Relaxed structures from a DFT study of H2 adsorbed on Mo(321) precovered with 13.5 H per nm²

They can include metastable forms and reference structures, such as a clean host or a free molecule. Learned potentials proposed many of the starting structures, and made any amorphous part.

A slab (H17Mo66), relaxed in rev-vdW-DF2 with the first 30 atoms held:
83
Lattice="9.9571 0 0 -1.9914 11.1768 0 0 0 25" pbc="T T F"
Mo 0 0 6
Mo 7.966 1.863 6
Mo 5.974 3.726 6
Mo 3.983 5.588 6
Mo 1.991 7.451 6
Mo 0 9.314 6
Mo 2.987 0.532 6.841
Mo 0.996 2.395 6.841
Mo 8.961 4.258 6.841
Mo 6.97 6.121 6.841
Mo 4.978 7.983 6.841
Mo 2.987 9.846 6.841
Mo 5.974 1.065 7.683
Mo 3.983 2.927 7.683
Mo 1.991 4.79 7.683
Mo 0 6.653 7.683
Mo 7.966 8.516 7.683
Mo 5.974 10.379 7.683
Mo 8.961 1.597 8.525
Mo 6.97 3.46 8.525
Mo 4.978 5.322 8.525
Mo 2.987 7.185 8.525
Mo 0.996 9.048 8.525
Mo -0.996 10.911 8.525
Mo 3.983 0.266 9.366
Mo 1.991 2.129 9.366
Mo 0 3.992 9.366
Mo 7.966 5.854 9.366
Mo 5.974 7.717 9.366
Mo 3.983 9.58 9.366
Mo 6.987 0.804 10.22
Mo 5.002 2.665 10.227
Mo 3.015 4.523 10.227
Mo 1.02 6.382 10.217
Mo -0.98 8.25 10.218
Mo 6.983 10.116 10.21
Mo 0.038 1.309 11.061
Mo 8.01 3.173 11.058
Mo 6.023 5.038 11.058
Mo 4.021 6.896 11.063
Mo 2.026 8.757 11.058
Mo 0.041 10.624 11.06
Mo 3.008 1.847 11.912
Mo 1.023 3.707 11.905
Mo -0.955 5.578 11.889
Mo 6.987 7.46 11.873
Mo 4.997 9.306 11.863
Mo 3.009 11.167 11.899
Mo 7.97 0.476 12.746
Mo 5.995 2.36 12.769
Mo 4.005 4.217 12.774
Mo 2.001 6.076 12.788
Mo 0.01 7.93 12.76
Mo 7.959 9.784 12.777
Mo 0.961 1.012 13.524
Mo 6.997 4.835 13.495
Mo 5.015 6.652 13.466
Mo 3.026 8.48 13.511
Mo 0.974 10.327 13.532
Mo 8.949 2.947 13.554
H 9.077 1.18 14.285
Mo 3.871 1.566 14.298
H 7.153 3.121 14.302
Mo 1.882 3.426 14.313
H 5.211 4.955 14.295
Mo -0.1 5.32 14.28
H 3.231 6.778 14.292
Mo 7.925 7.147 14.319
H 1.143 8.583 14.284
H -0.861 10.444 14.306
Mo 3.91 10.863 14.255
Mo 6.004 9.066 14.355
H 5.738 1.591 14.647
H 3.743 3.456 14.695
H 1.786 5.294 14.73
H 2.068 1.683 15.081
H 0.09 3.569 15.131
H 4.121 9.152 15.083
H 2.086 11.024 15.092
H -0.914 6.351 15.631
H 6.758 7.898 15.621
H 6.193 10.511 15.652
H 6.816 9.999 15.866

A slab (H17Mo66), relaxed in rev-vdW-DF2 with the first 30 atoms held:
83
Lattice="9.9571 0 0 -1.9914 11.1768 0 0 0 25" pbc="T T F"
Mo 0 0 6
Mo 7.966 1.863 6
Mo 5.974 3.726 6
Mo 3.983 5.588 6
Mo 1.991 7.451 6
Mo 0 9.314 6
Mo 2.987 0.532 6.841
Mo 0.996 2.395 6.841
Mo 8.961 4.258 6.841
Mo 6.97 6.121 6.841
Mo 4.978 7.983 6.841
Mo 2.987 9.846 6.841
Mo 5.974 1.065 7.683
Mo 3.983 2.927 7.683
Mo 1.991 4.79 7.683
Mo 0 6.653 7.683
Mo 7.966 8.516 7.683
Mo 5.974 10.379 7.683
Mo 8.961 1.597 8.525
Mo 6.97 3.46 8.525
Mo 4.978 5.322 8.525
Mo 2.987 7.185 8.525
Mo 0.996 9.048 8.525
Mo -0.996 10.911 8.525
Mo 3.983 0.266 9.366
Mo 1.991 2.129 9.366
Mo 0 3.992 9.366
Mo 7.966 5.854 9.366
Mo 5.974 7.717 9.366
Mo 3.983 9.58 9.366
Mo 6.987 0.8 10.209
Mo 4.993 2.664 10.214
Mo 3.007 4.529 10.224
Mo 1.022 6.386 10.228
Mo -0.971 8.246 10.224
Mo 6.993 10.108 10.214
Mo 0.032 1.309 11.05
Mo 8.008 3.175 11.056
Mo 6.014 5.037 11.055
Mo 4.023 6.892 11.063
Mo 2.031 8.756 11.061
Mo 0.045 10.624 11.061
Mo 2.994 1.861 11.861
Mo 1.019 3.71 11.91
Mo -0.972 5.576 11.902
Mo 6.996 7.439 11.905
Mo 5.004 9.303 11.866
Mo 3.027 11.166 11.899
Mo 7.958 0.472 12.743
Mo 5.984 2.345 12.742
Mo 4.001 4.203 12.777
Mo 2.014 6.084 12.779
Mo 0.016 7.944 12.786
Mo 7.971 9.792 12.759
Mo 0.994 1.018 13.515
Mo 8.93 2.873 13.526
Mo 6.967 4.765 13.54
Mo 4.981 6.624 13.509
Mo 3.039 8.541 13.538
Mo 1.024 10.381 13.491
H 9.094 1.119 14.266
Mo 3.939 1.535 14.289
H 7.078 3.008 14.293
Mo 1.897 3.407 14.31
H 5.179 4.914 14.31
Mo -0.096 5.264 14.303
H 3.19 6.806 14.295
Mo 7.861 7.148 14.294
H 1.226 8.669 14.282
Mo 5.929 9.028 14.309
H -0.837 10.45 14.269
Mo 3.896 10.939 14.285
H 3.721 3.448 14.746
H 1.756 5.303 14.698
H -0.228 7.169 14.663
H 2.083 1.681 15.099
H 0.083 3.532 15.086
H 8.07 5.406 15.126
H 6.114 7.334 15.152
H 4.133 9.214 15.151
H 5.086 0.817 15.623
H 6.45 10.309 15.66
H 6.98 9.667 15.808

A slab (H17Mo66), relaxed in rev-vdW-DF2 with the first 30 atoms held:
83
Lattice="9.9571 0 0 -1.9914 11.1768 0 0 0 25" pbc="T T F"
Mo 0 0 6
Mo 7.966 1.863 6
Mo 5.974 3.726 6
Mo 3.983 5.588 6
Mo 1.991 7.451 6
Mo 0 9.314 6
Mo 2.987 0.532 6.841
Mo 0.996 2.395 6.841
Mo 8.961 4.258 6.841
Mo 6.97 6.121 6.841
Mo 4.978 7.983 6.841
Mo 2.987 9.846 6.841
Mo 5.974 1.065 7.683
Mo 3.983 2.927 7.683
Mo 1.991 4.79 7.683
Mo 0 6.653 7.683
Mo 7.966 8.516 7.683
Mo 5.974 10.379 7.683
Mo 8.961 1.597 8.525
Mo 6.97 3.46 8.525
Mo 4.978 5.322 8.525
Mo 2.987 7.185 8.525
Mo 0.996 9.048 8.525
Mo -0.996 10.911 8.525
Mo 3.983 0.266 9.366
Mo 1.991 2.129 9.366
Mo 0 3.992 9.366
Mo 7.966 5.854 9.366
Mo 5.974 7.717 9.366
Mo 3.983 9.58 9.366
Mo 6.987 0.794 10.209
Mo 4.989 2.664 10.207
Mo 2.999 4.531 10.215
Mo 1.015 6.395 10.225
Mo -0.969 8.251 10.228
Mo 6.996 10.107 10.218
Mo 0.036 1.312 11.058
Mo 7.995 3.173 11.052
Mo 6.011 5.034 11.062
Mo 4.023 6.895 11.062
Mo 2.038 8.763 11.066
Mo 0.041 10.628 11.067
Mo 5.003 0.006 11.869
Mo 3.007 1.864 11.872
Mo 0.995 3.728 11.861
Mo -0.977 5.573 11.913
Mo 6.994 7.433 11.905
Mo 5.013 9.3 11.893
Mo 7.958 0.479 12.755
Mo 5.959 2.336 12.753
Mo 3.977 4.194 12.76
Mo 1.999 6.072 12.78
Mo 0.017 7.946 12.776
Mo 7.971 9.8 12.792
Mo 1.033 1.074 13.485
Mo 8.951 2.879 13.521
Mo 6.921 4.735 13.528
Mo 3.004 8.574 13.501
Mo 1.038 10.432 13.496
Mo 4.959 6.665 13.552
H 9.109 1.131 14.262
Mo 3.932 1.591 14.335
H 7.086 2.981 14.282
Mo 1.968 3.392 14.292
H 5.08 4.892 14.299
Mo -0.101 5.273 14.306
H 3.167 6.849 14.299
Mo 7.856 7.141 14.311
H 1.199 8.703 14.273
Mo 5.864 9.048 14.277
H -0.763 10.542 14.279
Mo 3.938 10.907 14.328
H 1.73 5.316 14.725
H -0.237 7.169 14.681
H 7.76 9.027 14.695
H 0.092 3.546 15.089
H 8.038 5.4 15.078
H 6.065 7.302 15.127
H 5.073 0.787 15.64
H 5.059 10.084 15.626
H 3.053 2.626 15.651
H 0.307 9.61 16.898
H -0.276 9.227 17.179

A slab (H17Mo66), relaxed in rev-vdW-DF2 with the first 30 atoms held:
83
Lattice="9.9571 0 0 -1.9914 11.1768 0 0 0 25" pbc="T T F"
Mo 0 0 6
Mo 7.966 1.863 6
Mo 5.974 3.726 6
Mo 3.983 5.588 6
Mo 1.991 7.451 6
Mo 0 9.314 6
Mo 2.987 0.532 6.841
Mo 0.996 2.395 6.841
Mo 8.961 4.258 6.841
Mo 6.97 6.121 6.841
Mo 4.978 7.983 6.841
Mo 2.987 9.846 6.841
Mo 5.974 1.065 7.683
Mo 3.983 2.927 7.683
Mo 1.991 4.79 7.683
Mo 0 6.653 7.683
Mo 7.966 8.516 7.683
Mo 5.974 10.379 7.683
Mo 8.961 1.597 8.525
Mo 6.97 3.46 8.525
Mo 4.978 5.322 8.525
Mo 2.987 7.185 8.525
Mo 0.996 9.048 8.525
Mo -0.996 10.911 8.525
Mo 3.983 0.266 9.366
Mo 1.991 2.129 9.366
Mo 0 3.992 9.366
Mo 7.966 5.854 9.366
Mo 5.974 7.717 9.366
Mo 3.983 9.58 9.366
Mo 6.987 0.803 10.218
Mo 5 2.662 10.225
Mo 3.015 4.522 10.226
Mo 1.024 6.384 10.221
Mo -0.975 8.248 10.217
Mo 6.987 10.113 10.213
Mo 0.039 1.314 11.054
Mo 8.007 3.175 11.056
Mo 6.018 5.032 11.059
Mo 4.025 6.892 11.064
Mo 2.028 8.756 11.062
Mo 0.042 10.623 11.059
Mo 3.01 1.846 11.907
Mo 1.024 3.709 11.902
Mo -0.957 5.574 11.89
Mo 7 7.448 11.897
Mo 5.005 9.305 11.866
Mo 3.01 11.166 11.902
Mo 7.974 0.475 12.74
Mo 5.999 2.356 12.768
Mo 4.012 4.217 12.776
Mo 2.01 6.079 12.783
Mo 0.01 7.926 12.771
Mo 7.973 9.795 12.754
Mo 0.97 1.01 13.518
Mo 8.961 2.903 13.537
Mo 6.995 4.787 13.525
Mo 5.003 6.637 13.509
Mo 3.012 8.487 13.514
Mo 0.979 10.328 13.534
H 9.076 1.151 14.286
Mo 3.876 1.561 14.299
H 7.165 3.071 14.306
Mo 1.888 3.413 14.304
H 5.202 4.921 14.303
Mo -0.113 5.29 14.279
H 3.216 6.777 14.299
Mo 7.918 7.146 14.26
H 1.151 8.581 14.294
Mo 5.933 9.043 14.306
H -0.859 10.446 14.295
Mo 3.908 10.873 14.272
H 5.736 1.596 14.661
H 3.742 3.453 14.699
H 1.761 5.302 14.672
H 2.075 1.675 15.08
H 0.097 3.541 15.118
H 4.12 9.178 15.113
H 2.084 11.026 15.106
H 8.132 5.491 15.196
H 6.159 7.371 15.168
H 6.391 10.316 15.686
H 6.976 9.715 15.793

A slab (H17Mo66), relaxed in rev-vdW-DF2 with the first 30 atoms held:
83
Lattice="9.9571 0 0 -1.9914 11.1768 0 0 0 25" pbc="T T F"
Mo 0 0 6
Mo 7.966 1.863 6
Mo 5.974 3.726 6
Mo 3.983 5.588 6
Mo 1.991 7.451 6
Mo 0 9.314 6
Mo 2.987 0.532 6.841
Mo 0.996 2.395 6.841
Mo 8.961 4.258 6.841
Mo 6.97 6.121 6.841
Mo 4.978 7.983 6.841
Mo 2.987 9.846 6.841
Mo 5.974 1.065 7.683
Mo 3.983 2.927 7.683
Mo 1.991 4.79 7.683
Mo 0 6.653 7.683
Mo 7.966 8.516 7.683
Mo 5.974 10.379 7.683
Mo 8.961 1.597 8.525
Mo 6.97 3.46 8.525
Mo 4.978 5.322 8.525
Mo 2.987 7.185 8.525
Mo 0.996 9.048 8.525
Mo -0.996 10.911 8.525
Mo 3.983 0.266 9.366
Mo 1.991 2.129 9.366
Mo 0 3.992 9.366
Mo 7.966 5.854 9.366
Mo 5.974 7.717 9.366
Mo 3.983 9.58 9.366
Mo 6.993 0.793 10.212
Mo 4.99 2.661 10.21
Mo 3 4.528 10.206
Mo 1.014 6.395 10.22
Mo -0.975 8.25 10.232
Mo 6.996 10.107 10.221
Mo 7.998 3.172 11.044
Mo 0.038 1.312 11.064
Mo 6.01 5.038 11.057
Mo 4.027 6.897 11.063
Mo 2.032 8.761 11.054
Mo 0.05 10.626 11.067
Mo 3.005 1.864 11.877
Mo 1.002 3.73 11.873
Mo -0.983 5.576 11.89
Mo 6.985 7.439 11.922
Mo 5.004 9.291 11.874
Mo 3.023 11.171 11.895
Mo 7.954 0.464 12.747
Mo 5.968 2.345 12.745
Mo 1.992 6.063 12.738
Mo 3.974 4.195 12.758
Mo 0.023 7.932 12.782
Mo 7.968 9.806 12.777
Mo 1.032 1.075 13.488
Mo 8.964 2.879 13.515
Mo 6.954 4.737 13.527
Mo 4.959 6.623 13.534
Mo 2.999 8.526 13.521
Mo 1.018 10.422 13.497
H 9.114 1.135 14.252
Mo 3.913 1.605 14.329
H 7.099 2.978 14.269
Mo 1.972 3.454 14.323
H 5.101 4.854 14.283
Mo -0.065 5.228 14.348
H 3.127 6.777 14.273
Mo 7.885 7.099 14.321
H 1.187 8.695 14.282
H -0.768 10.549 14.294
Mo 3.872 10.924 14.253
Mo 5.932 9.035 14.385
H 7.792 9.013 14.617
H -0.208 7.135 14.681
H 0.032 3.472 15.073
H 8.054 5.395 15.127
H 6.1 7.288 15.145
H 4.092 9.133 15.057
H 1.547 5.052 15.305
H 5.087 0.802 15.602
H 3.04 2.618 15.661
H 5.998 10.435 15.706
H 6.328 9.767 16.123

A slab (H17Mo66), relaxed in rev-vdW-DF2 with the first 30 atoms held:
83
Lattice="9.9571 0 0 -1.9914 11.1768 0 0 0 25" pbc="T T F"
Mo 0 0 6
Mo 7.966 1.863 6
Mo 5.974 3.726 6
Mo 3.983 5.588 6
Mo 1.991 7.451 6
Mo 0 9.314 6
Mo 2.987 0.532 6.841
Mo 0.996 2.395 6.841
Mo 8.961 4.258 6.841
Mo 6.97 6.121 6.841
Mo 4.978 7.983 6.841
Mo 2.987 9.846 6.841
Mo 5.974 1.065 7.683
Mo 3.983 2.927 7.683
Mo 1.991 4.79 7.683
Mo 0 6.653 7.683
Mo 7.966 8.516 7.683
Mo 5.974 10.379 7.683
Mo 8.961 1.597 8.525
Mo 6.97 3.46 8.525
Mo 4.978 5.322 8.525
Mo 2.987 7.185 8.525
Mo 0.996 9.048 8.525
Mo -0.996 10.911 8.525
Mo 3.983 0.266 9.366
Mo 1.991 2.129 9.366
Mo 0 3.992 9.366
Mo 7.966 5.854 9.366
Mo 5.974 7.717 9.366
Mo 3.983 9.58 9.366
Mo 6.987 0.793 10.208
Mo 4.99 2.663 10.206
Mo 2.999 4.531 10.215
Mo 1.016 6.394 10.224
Mo -0.968 8.249 10.23
Mo 6.997 10.106 10.218
Mo 0.036 1.311 11.057
Mo 7.995 3.172 11.051
Mo 6.013 5.033 11.062
Mo 4.023 6.895 11.062
Mo 2.039 8.762 11.066
Mo 0.042 10.628 11.067
Mo 5.003 0.006 11.869
Mo 3.008 1.863 11.87
Mo 0.994 3.728 11.86
Mo -0.975 5.572 11.916
Mo 6.995 7.433 11.904
Mo 5.013 9.301 11.893
Mo 7.959 0.48 12.754
Mo 5.959 2.336 12.753
Mo 3.978 4.194 12.759
Mo 1.998 6.072 12.781
Mo 0.019 7.947 12.777
Mo 7.971 9.802 12.794
Mo 1.034 1.075 13.485
Mo 8.953 2.881 13.521
Mo 6.918 4.734 13.528
Mo 3.006 8.575 13.501
Mo 1.041 10.433 13.498
Mo 4.957 6.663 13.55
H 9.11 1.131 14.26
Mo 3.934 1.588 14.336
H 7.088 2.98 14.282
Mo 1.968 3.384 14.29
H 5.077 4.893 14.3
Mo -0.095 5.269 14.311
H 3.167 6.851 14.3
Mo 7.852 7.141 14.302
H 1.202 8.706 14.277
Mo 5.864 9.05 14.277
H -0.76 10.543 14.282
Mo 3.938 10.908 14.328
H 1.742 5.314 14.701
H -0.238 7.177 14.659
H 7.761 9.029 14.69
H 0.096 3.543 15.091
H 8.036 5.4 15.069
H 6.067 7.302 15.124
H 5.08 0.793 15.641
H 3.067 2.639 15.649
H 5.072 10.1 15.623
H 0.394 6.435 17.269
H 0.679 5.835 17.622

A slab (H17Mo66), relaxed in rev-vdW-DF2 with the first 30 atoms held:
83
Lattice="9.9571 0 0 -1.9914 11.1768 0 0 0 25" pbc="T T F"
Mo 0 0 6
Mo 7.966 1.863 6
Mo 5.974 3.726 6
Mo 3.983 5.588 6
Mo 1.991 7.451 6
Mo 0 9.314 6
Mo 2.987 0.532 6.841
Mo 0.996 2.395 6.841
Mo 8.961 4.258 6.841
Mo 6.97 6.121 6.841
Mo 4.978 7.983 6.841
Mo 2.987 9.846 6.841
Mo 5.974 1.065 7.683
Mo 3.983 2.927 7.683
Mo 1.991 4.79 7.683
Mo 0 6.653 7.683
Mo 7.966 8.516 7.683
Mo 5.974 10.379 7.683
Mo 8.961 1.597 8.525
Mo 6.97 3.46 8.525
Mo 4.978 5.322 8.525
Mo 2.987 7.185 8.525
Mo 0.996 9.048 8.525
Mo -0.996 10.911 8.525
Mo 3.983 0.266 9.366
Mo 1.991 2.129 9.366
Mo 0 3.992 9.366
Mo 7.966 5.854 9.366
Mo 5.974 7.717 9.366
Mo 3.983 9.58 9.366
Mo 6.992 0.804 10.227
Mo 5.008 2.661 10.233
Mo 3.018 4.52 10.224
Mo 1.019 6.382 10.212
Mo -0.981 8.249 10.21
Mo 6.984 10.119 10.217
Mo 2.028 8.76 11.049
Mo 0.04 1.305 11.063
Mo 8.013 3.167 11.063
Mo 6.025 5.038 11.069
Mo 4.024 6.898 11.059
Mo 0.043 10.626 11.057
Mo 3.013 1.85 11.904
Mo 1.03 3.704 11.891
Mo -0.954 5.585 11.895
Mo 6.996 7.455 11.871
Mo 4.984 9.316 11.864
Mo 3.011 11.166 11.912
Mo 0 7.942 12.745
Mo 7.98 0.483 12.788
Mo 5.997 2.358 12.778
Mo 3.992 4.216 12.79
Mo 1.985 6.065 12.761
Mo 7.965 9.781 12.759
Mo 0.988 1.043 13.538
Mo 8.971 2.96 13.542
Mo 7.003 4.842 13.499
Mo 5.011 6.667 13.484
Mo 2.985 8.472 13.52
Mo 0.96 10.326 13.522
H 9.149 1.225 14.301
Mo 3.879 1.547 14.306
H 7.169 3.117 14.293
Mo 1.869 3.428 14.279
H 5.206 4.96 14.285
Mo -0.069 5.344 14.271
H 3.135 6.719 14.27
Mo 7.902 7.18 14.331
H 1.12 8.575 14.28
Mo 5.949 8.976 14.301
H -0.886 10.466 14.304
Mo 3.895 10.863 14.307
H 5.737 1.583 14.692
H 3.752 3.444 14.656
H 5.722 10.904 14.738
H 2.086 1.7 15.126
H 4.08 9.139 15.096
H 2.075 10.984 15.073
H 0.126 3.642 15.159
H -0.843 6.439 15.603
H 7.038 8.202 15.663
H 2.809 5.571 17.368
H 2.299 5.185 17.762
